Relaxed structures from a DFT study of these cases:
- bulk wurtzite AlN; stress-free
- bulk CsCl-type CoAl; stress-free
- a shorted capacitor of wurtzite AlN (0001) between Co-ended CoAl(001) electrodes; 8 cation planes thick, CsCl-type CoAl strained to fit the film, abrupt single-domain model

They can include metastable forms, forms that only their symmetry keeps from distorting, and reference structures, such as a clean host or a free molecule. Many lattices were held, and may come from another functional. Learned potentials proposed many of the starting structures, and made any amorphous part.

A periodic stack of film and electrode (80 Al, 32 Co and 56 N atoms), relaxed in r2SCAN+rVV10 with its third lattice vector free:
168
Lattice="0 5.3705 0 -10.8524 2.6853 0 -1.9496 -1.2634 30.3132" pbc="T T T"
Al -4.612 2.669 0.027
Al -1.522 2.662 0.013
Al -9.285 5.347 0.012
Al -6.193 5.355 0.026
Al -10.829 7.995 0.048
N -10.828 2.682 1.926
N -7.74 2.688 1.904
N -4.624 2.683 1.936
N -1.524 2.666 1.926
N -9.281 5.352 1.924
N -6.181 5.369 1.935
N -3.065 5.373 1.907
Al -1.528 0.889 2.514
Al -9.276 3.575 2.513
Al -6.181 3.575 2.492
Al -3.072 3.576 2.492
Al -10.828 6.248 2.499
Al -7.733 6.262 2.489
Al -4.625 6.261 2.493
N -1.524 0.887 4.409
N -9.279 3.573 4.408
N -6.181 3.572 4.398
N -3.074 3.577 4.398
N -10.828 6.26 4.4
N -7.731 6.263 4.395
N -4.624 6.257 4.399
Al -10.828 2.677 4.987
Al -7.727 2.678 4.982
Al -4.627 2.679 4.972
Al -1.526 2.68 4.981
Al -9.277 5.366 4.98
Al -6.179 5.365 4.97
Al -3.077 5.363 4.982
N -10.829 2.678 6.886
N -7.73 2.678 6.883
N -4.627 2.68 6.878
N -1.526 2.679 6.882
N -9.279 5.364 6.882
N -6.18 5.366 6.876
N -3.077 5.365 6.883
Al -4.63 0.888 7.456
Al -1.527 0.888 7.463
Al -9.279 3.575 7.463
Al -6.179 3.576 7.454
Al -3.077 3.574 7.458
Al -10.829 6.259 7.464
Al -7.729 6.259 7.461
N -4.629 0.884 9.361
N -1.525 0.887 9.366
N -9.281 3.574 9.364
N -6.181 3.575 9.356
N -3.075 3.574 9.359
N -10.829 6.259 9.365
N -7.732 6.257 9.365
Al -10.827 2.677 9.949
Al -7.73 2.679 9.939
Al -4.628 2.679 9.927
Al -1.526 2.678 9.942
Al -9.283 5.362 9.948
Al -6.181 5.363 9.943
Al -3.075 5.363 9.943
N -7.731 2.679 11.837
N -4.628 2.681 11.818
N -1.527 2.678 11.842
N -6.185 5.363 11.85
N -10.821 2.675 11.855
N -9.291 5.36 11.855
N -3.07 5.363 11.85
Al -4.627 0.899 12.403
Al -1.514 0.893 12.426
Al -9.271 3.57 12.438
Al -6.176 3.561 12.412
Al -3.083 3.563 12.416
Al -10.84 6.257 12.441
Al -7.743 6.264 12.42
N -4.627 0.904 14.292
N -1.498 0.9 14.332
N -6.17 3.555 14.307
N -3.091 3.557 14.314
N -7.761 6.27 14.321
N -9.256 3.574 14.351
N -10.858 6.261 14.355
Al -3.073 -0.009 14.838
Al -6.186 5.362 14.824
Al -10.804 2.682 14.926
Al -7.7 2.679 14.939
Al -4.633 2.675 14.939
Al -1.561 2.682 14.944
Al -9.305 5.367 14.918
N -3.056 0.018 16.685
N -6.2 5.388 16.665
N -10.76 2.704 16.847
N -9.346 5.389 16.831
N -7.659 2.69 16.875
N -4.637 2.679 16.879
N -1.606 2.695 16.883
Al -4.633 0.829 17.341
Al -1.515 0.867 17.37
Al -9.173 3.622 17.449
Al -7.735 6.23 17.368
Al -10.927 6.297 17.44
Al -6.122 3.709 17.494
Al -3.158 3.701 17.496
Co -10.185 2.458 19.242
Co -7.434 2.472 19.187
Co -4.653 2.459 19.184
Co -1.861 2.476 19.182
Co -1.97 -0.309 19.349
Co -9.969 5.137 19.262
Co -7.344 5.045 19.365
Co -4.664 5.008 19.366
Al -6.007 1.081 20.625
Al -3.305 1.082 20.619
Al -8.708 1.101 20.658
Al -6.015 3.733 20.729
Al -3.296 3.736 20.715
Al -11.448 3.786 20.654
Al -8.733 3.753 20.701
Al -11.423 6.447 20.69
Co -1.941 -0.257 22.17
Co -10.081 2.424 22.16
Co -7.366 2.409 22.163
Co -4.654 2.401 22.158
Co -1.941 2.412 22.152
Co -10.077 5.109 22.163
Co -7.369 5.111 22.196
Co -4.656 5.111 22.196
Al -8.725 1.077 23.624
Al -6.01 1.07 23.631
Al -3.295 1.069 23.618
Al -11.435 3.76 23.613
Al -8.72 3.764 23.622
Al -6.008 3.764 23.626
Al -3.298 3.766 23.613
Al -11.44 6.452 23.61
Co -4.648 -0.269 25.093
Co -1.937 -0.268 25.058
Co -10.082 2.419 25.08
Co -7.367 2.419 25.082
Co -4.647 2.42 25.074
Co -1.941 2.423 25.069
Co -10.088 5.107 25.073
Co -7.368 5.103 25.09
Al -3.28 1.077 26.541
Al -11.452 3.765 26.538
Al -8.732 1.063 26.558
Al -6.007 1.079 26.555
Al -6 3.75 26.561
Al -8.725 3.766 26.551
Al -3.276 3.758 26.56
Al -11.456 6.443 26.557
Co -4.505 -0.271 27.996
Co -10.224 2.416 27.986
Co -7.534 2.403 28.005
Co -4.707 2.394 27.965
Co -1.937 2.395 27.965
Co -10.022 5.082 27.963
Co -7.201 5.088 28.01
Co -1.939 -0.253 28.178
N -3.446 -0.373 29.685
N -11.261 2.312 29.68
N -8.11 2.307 29.823
N -5.007 2.295 29.826
N -1.927 2.284 29.84
N -9.699 4.979 29.822
N -6.593 4.993 29.821
Al -9.674 1.397 30.305
Al -5.031 4.082 30.31
